Relaxed point defects in Mn2FeGe3 (Cmmm)

Each is one defect in a periodic cell, named by the atoms that it adds and removes. Nearby atoms may have rearranged, and its site needn't be the most stable one. Unless it was free, the lattice is the bulk crystal's, which may come from another functional.

One interstitial Ar atom (ArFe12Ge36Mn24, net moment 75 μB), relaxed in r2SCAN with the lattice free:
73
Lattice="-5.0852 -8.6571 0 -5.0852 8.657 0 0 0 -12.3152" pbc="T T T"
Mn -3.828 -6.504 -12.292
Fe -2.56 -4.344 -12.3
Mn -6.377 -2.173 -12.292
Ge -7.645 -0.01 -12.3
Fe -5.121 -0.01 -12.298
Mn -6.377 2.154 -12.292
Fe -2.56 4.325 -12.3
Mn -3.828 6.484 -12.292
Fe -5.084 8.647 -12.298
Ge -2.56 -0.01 -12.032
Ge -7.645 -2.917 -10.265
Ge -7.645 2.898 -10.265
Ge -5.121 -7.252 -10.244
Ge -2.56 -2.897 -10.249
Ge -5.084 -1.425 -10.244
Ge -5.084 1.406 -10.244
Ge -2.56 2.878 -10.249
Ge -5.121 7.232 -10.244
Mn -3.821 -6.496 -8.241
Ge -5.103 -4.338 -8.238
Fe -2.56 -4.343 -8.23
Mn -6.385 -2.181 -8.241
Mn -3.843 -2.182 -8.196
Fe -10.157 -0.01 -8.205
Ge -7.645 -0.01 -8.249
Fe -5.133 -0.01 -8.205
Mn -6.385 2.161 -8.241
Mn -3.843 2.162 -8.196
Mn -1.277 2.162 -8.196
Ge -5.103 4.319 -8.238
Fe -2.56 4.323 -8.23
Mn -6.362 6.475 -8.196
Mn -3.821 6.476 -8.241
Ge -2.56 -0.01 -7.668
Ge -5.029 -7.216 -6.187
Ge -2.56 -2.987 -6.181
Ge -7.645 -2.904 -6.181
Ge -5.176 -1.46 -6.187
Ge -5.176 1.441 -6.187
Ge -7.645 2.884 -6.181
Ge -2.56 2.967 -6.181
Ge -5.029 7.197 -6.187
Ge -2.56 -0.01 -5.081
Mn -3.852 -2.171 -4.157
Fe -10.115 -0.01 -4.179
Fe -5.176 -0.01 -4.179
Mn -3.852 2.151 -4.157
Mn -1.268 2.151 -4.157
Mn -6.353 6.486 -4.157
Mn -3.812 -6.488 -4.122
Ge -5.103 -4.338 -4.109
Fe -2.56 -4.336 -4.116
Mn -6.393 -2.188 -4.122
Ge -7.645 -0.01 -4.114
Mn -6.393 2.169 -4.122
Ge -5.103 4.319 -4.109
Fe -2.56 4.317 -4.116
Mn -3.812 6.469 -4.122
Ar -2.56 -0.01 -2.285
Ge -5.03 -7.226 -2.065
Ge -2.56 -2.999 -2.054
Ge -5.175 -1.451 -2.065
Ge -5.175 1.431 -2.065
Ge -2.56 2.98 -2.054
Ge -5.03 7.206 -2.065
Ge -7.645 -2.893 -2.049
Ge -7.645 2.873 -2.049
Ge -5.103 -4.338 0
Mn -3.841 -2.185 0
Mn -3.841 2.166 0
Mn -1.279 2.166 0
Ge -5.103 4.319 0
Mn -6.364 6.472 0
